Relaxed surfaces of Ta4VGe3 (I4/mcm)

Miller indices refer to the conventional cell with roughly a = 10.1 Å, c = 5.0 Å. A slab's termination, or an adsorbate's site, needn't be the most stable one. Unless it was free, the lattice is the bulk crystal's, which may come from another functional.

A (001) slab (24 Ge, 32 Ta and 8 V atoms), relaxed in r2SCAN:
64
Lattice="10.0662 0 0 0 10.0662 0 0 0 24.913" pbc="T T F"
Ge 0 0 7.403
V 5.033 0 7.664
Ge 3.316 1.718 8.584
Ge 8.384 3.374 8.62
Ge 1.683 6.692 8.62
Ge 6.75 8.348 8.584
Ta 7.813 0.705 8.762
Ta 0.684 2.246 8.847
Ta 9.382 7.821 8.847
Ta 2.253 9.361 8.762
Ta 5.775 2.633 8.856
Ta 2.682 4.303 8.907
Ta 7.384 5.763 8.907
Ta 4.291 7.433 8.856
Ge 5.033 5.033 9.588
V 0 5.033 9.762
Ge 0 0 9.956
V 5.033 0 9.957
Ta 2.226 0.814 11.199
Ge 6.634 1.572 11.24
Ta 9.265 2.221 11.215
Ta 4.255 2.841 11.183
Ge 1.57 3.454 11.238
Ta 7.206 4.251 11.187
Ta 2.861 5.815 11.187
Ge 8.496 6.612 11.238
Ta 5.811 7.225 11.183
Ta 0.802 7.845 11.215
Ge 3.432 8.494 11.24
Ta 7.84 9.252 11.199
V 0 5.033 12.428
Ge 5.033 5.033 12.409
Ge 0 0 12.504
V 5.033 0 12.485
Ta 7.894 0.782 13.726
Ge 3.463 1.579 13.675
Ta 0.778 2.192 13.73
Ta 5.835 2.812 13.698
Ge 8.465 3.461 13.673
Ta 2.807 4.219 13.714
Ta 7.26 5.847 13.714
Ge 1.601 6.605 13.673
Ta 4.231 7.254 13.698
Ta 9.288 7.874 13.73
Ge 6.604 8.487 13.675
Ta 2.172 9.284 13.726
V 0 5.033 14.956
Ge 5.033 5.033 14.958
V 5.033 0 15.151
Ge 0 0 15.325
Ta 2.351 0.73 16.007
Ta 7.715 9.336 16.007
Ta 9.325 2.4 16.057
Ta 4.349 2.787 16.066
Ta 5.717 7.279 16.066
Ta 0.741 7.666 16.057
Ta 7.286 4.328 16.151
Ta 2.78 5.738 16.151
Ge 6.716 1.659 16.293
Ge 1.718 3.315 16.329
Ge 8.349 6.751 16.329
Ge 3.35 8.407 16.293
V 0 5.033 17.249
Ge 5.033 5.033 17.511

A (001) slab with N added as an adsorbate (24 Ge, 1 N, 32 Ta and 8 V atoms, net moment 1.5 μB), relaxed in r2SCAN with the first 34 atoms held:
65
Lattice="10.0662 0 0 0 10.0662 0 0 0 24.913" pbc="T T F"
Ge 0 0 6.153
V 5.033 0 6.414
Ge 3.316 1.718 7.334
Ge 6.75 8.348 7.334
Ge 8.384 3.374 7.37
Ge 1.683 6.692 7.37
Ta 7.813 0.705 7.512
Ta 2.253 9.361 7.512
Ta 0.684 2.246 7.597
Ta 5.775 2.633 7.606
Ta 4.291 7.433 7.606
Ta 9.382 7.821 7.597
Ta 2.682 4.303 7.657
Ta 7.384 5.763 7.657
Ge 5.033 5.033 8.338
V 0 5.033 8.512
Ge 0 0 8.706
V 5.033 0 8.707
Ta 2.226 0.814 9.949
Ta 4.255 2.841 9.933
Ta 7.206 4.251 9.937
Ta 2.861 5.815 9.937
Ta 5.811 7.225 9.933
Ta 7.84 9.252 9.949
Ge 6.634 1.572 9.99
Ta 9.265 2.221 9.965
Ge 1.57 3.454 9.988
Ge 8.496 6.612 9.988
Ta 0.802 7.845 9.965
Ge 3.432 8.494 9.99
V 5.033 0 11.235
V 0 5.033 11.178
Ge 5.033 5.033 11.159
Ge 0 0 11.254
Ge 3.463 1.591 12.424
Ta 5.836 2.815 12.436
Ge 1.605 6.62 12.404
Ge 6.607 8.473 12.423
Ta 7.88 0.773 12.463
Ta 0.782 2.206 12.473
Ge 8.468 3.44 12.521
Ta 2.8 4.232 12.457
Ta 7.277 5.828 12.472
Ta 4.233 7.256 12.455
Ta 9.288 7.868 12.476
Ta 2.182 9.294 12.48
Ge 5.048 5.031 13.71
V 0.024 5.078 13.679
V 5.018 10.04 13.874
Ge 10.063 0.011 14.038
Ta 2.334 0.756 14.756
Ta 4.341 2.805 14.817
Ta 5.736 7.275 14.825
Ta 0.774 7.698 14.783
Ta 7.728 9.338 14.754
Ta 2.788 5.773 14.869
Ge 6.654 1.622 14.976
Ta 9.322 2.375 14.967
Ge 1.702 3.367 15.036
Ta 7.288 4.33 15.052
Ge 8.402 6.752 15.069
Ge 3.369 8.432 15.055
V 10.002 4.964 16.078
Ge 4.994 5.04 16.273
N 8.725 3.713 16.354
